Relaxed crystal structures

FeZn11Ga2 (C2/m), relaxed in PBE:
{"group": "C2/m", "cell": {"a": 13.342, "b": 7.471, "c": 5.221, "beta": 125.85}, "sites": [["Fe", "2c", 0, 0, 0.5], ["Zn", "2a", 0, 0, 0], ["Ga", "4i", 0.1185, 0.5, 0.3176], ["Zn", "4i", 0.2162, 0, 0.0443], ["Zn", "8j", 0.0795, 0.3025, 0.8286], ["Zn", "8j", 0.1707, 0.1781, 0.5331]]}

FeGaAl11 (Cm), relaxed in PBE:
{"group": "Im", "cell": {"a": 7.498, "b": 7.46, "c": 7.451, "beta": 89.9}, "sites": [["Fe", "2a", 0.998, 0, 0.999], ["Ga", "2a", 0.3112, 0, 0.1934], ["Al", "2a", 0.6974, 0, 0.813], ["Al", "2a", 0.3075, 0, 0.8176], ["Al", "2a", 0.6985, 0, 0.1893], ["Al", "4b", 0.0019, 0.1871, 0.3074], ["Al", "4b", 0.0018, 0.1868, 0.6962], ["Al", "4b", 0.1878, 0.3042, 0.0014], ["Al", "4b", 0.8143, 0.3038, 0.0035]]}
